Relaxed structures: P2/c ScNbO4(010) on R-3m Ge4As2Te7(0001)

3 cells of ScNbO4(010) on 5 of Ge4As2Te7(0001), with [10-1] along [10-10]; the film is strained by +3.5% and −2.4% in the plane and −1.2% along its normal. The learned potential PET-MAD placed the film on the substrate, for up to three pairs of terminations. DFT then relaxed up to 6 Å on each side of the interface, with the rest of the substrate held and the rest of the film rigid, and the same atoms of each slab alone.

The strained slab of P2/c ScNbO4(010) alone (24 Nb, 96 O and 24 Sc atoms), relaxed in r2SCAN+rVV10:
144
Lattice="0 7.1746 0 -10.3557 -3.5873 0 0 0 34.56" pbc="T T F"
O -9.33 -1.858 6.701
O -5.488 -1.593 6.712
O -5.878 1.729 6.701
O -8.94 1.994 6.712
O -2.036 1.994 6.712
O -2.426 5.317 6.701
Sc -7.415 -1.732 7.449
Sc -3.964 1.855 7.449
Sc -0.512 5.442 7.449
Nb -7.407 1.861 7.737
Nb -0.503 1.861 7.737
Nb -3.955 5.449 7.737
O -7.64 0.008 8.355
O -0.736 0.008 8.355
O -3.704 0.122 8.362
O -4.188 3.595 8.354
O -7.156 3.71 8.362
O -0.252 3.71 8.363
O -9.353 -1.805 9.438
O -5.901 1.782 9.437
O -2.449 5.37 9.437
O -5.418 -1.657 9.451
O -8.869 1.93 9.451
O -1.965 1.93 9.451
Nb -9.113 0.06 9.986
Nb -2.209 0.061 9.986
Nb -5.661 3.648 9.986
Sc -5.658 0.065 10.585
Sc -9.11 3.652 10.585
Sc -2.206 3.652 10.585
O -7.646 -0.3 11.098
O -3.672 0.425 11.101
O -4.195 3.287 11.098
O -7.124 4.012 11.101
O -0.22 4.012 11.102
O -0.743 6.874 11.098
O -9.377 -2.114 12.291
O -5.391 -1.347 12.289
O -5.925 1.473 12.291
O -8.843 2.241 12.289
O -1.939 2.24 12.289
O -2.473 5.061 12.291
Sc -7.385 -1.73 12.759
Sc -3.933 1.857 12.759
Sc -0.481 5.444 12.759
Nb -7.386 1.858 13.416
Nb -0.482 1.858 13.416
Nb -3.934 5.445 13.416
O -7.693 -0.025 13.909
O -0.789 -0.025 13.909
O -3.623 0.153 13.91
O -4.241 3.563 13.909
O -7.075 3.74 13.91
O -0.171 3.74 13.91
O -9.421 -1.819 15.055
O -5.348 -1.64 15.052
O -5.969 1.769 15.055
O -8.8 1.947 15.052
O -1.897 1.947 15.052
O -2.517 5.356 15.055
Nb -9.112 0.065 15.546
Nb -2.208 0.065 15.546
Nb -5.66 3.652 15.546
Sc -5.662 0.065 16.202
Sc -9.113 3.652 16.202
Sc -2.21 3.652 16.202
O -7.652 -0.323 16.67
O -3.667 0.449 16.671
O -4.2 3.265 16.67
O -7.119 4.036 16.671
O -0.215 4.036 16.671
O -0.748 6.852 16.67
O -9.377 -2.114 17.893
O -5.391 -1.347 17.891
O -5.925 1.473 17.893
O -8.843 2.241 17.891
O -1.939 2.24 17.891
O -2.473 5.061 17.893
Sc -7.385 -1.73 18.361
Sc -3.933 1.857 18.361
Sc -0.481 5.444 18.361
Nb -7.386 1.858 19.018
Nb -0.482 1.858 19.018
Nb -3.934 5.445 19.018
O -7.693 -0.025 19.512
O -0.789 -0.025 19.512
O -3.623 0.153 19.512
O -4.241 3.563 19.512
O -7.075 3.74 19.512
O -0.171 3.74 19.512
O -9.421 -1.819 20.658
O -5.348 -1.64 20.654
O -5.969 1.769 20.658
O -8.8 1.947 20.654
O -1.897 1.947 20.654
O -2.517 5.356 20.658
Nb -9.112 0.065 21.148
Nb -2.208 0.065 21.148
Nb -5.66 3.652 21.148
Sc -5.662 0.065 21.805
Sc -9.113 3.652 21.805
Sc -2.21 3.652 21.805
O -7.652 -0.323 22.272
O -3.667 0.449 22.273
O -4.2 3.265 22.272
O -7.119 4.036 22.273
O -0.215 4.036 22.273
O -0.748 6.852 22.272
O -9.374 -2.093 23.458
O -5.396 -1.37 23.453
O -5.923 1.494 23.458
O -8.848 2.217 23.453
O -1.945 2.217 23.453
O -2.471 5.081 23.458
Sc -7.384 -1.731 23.972
Sc -3.932 1.857 23.972
Sc -0.48 5.444 23.972
Nb -7.387 1.856 24.569
Nb -0.483 1.856 24.569
Nb -3.935 5.444 24.569
O -7.63 -0.006 25.119
O -0.726 -0.006 25.119
O -3.7 0.135 25.117
O -4.178 3.581 25.119
O -7.152 3.722 25.117
O -0.248 3.722 25.117
O -9.357 -1.785 26.206
O -5.434 -1.676 26.195
O -5.905 1.802 26.206
O -8.886 1.912 26.195
O -1.982 1.912 26.195
O -2.453 5.389 26.206
Nb -9.123 0.065 26.822
Nb -2.219 0.065 26.822
Nb -5.671 3.652 26.822
Sc -5.673 0.061 27.103
Sc -9.124 3.648 27.103
Sc -2.221 3.648 27.103
O -7.587 -0.057 27.856
O -0.683 -0.057 27.856
O -3.753 0.189 27.854
O -4.135 3.53 27.856
O -7.205 3.777 27.854
O -0.301 3.777 27.854
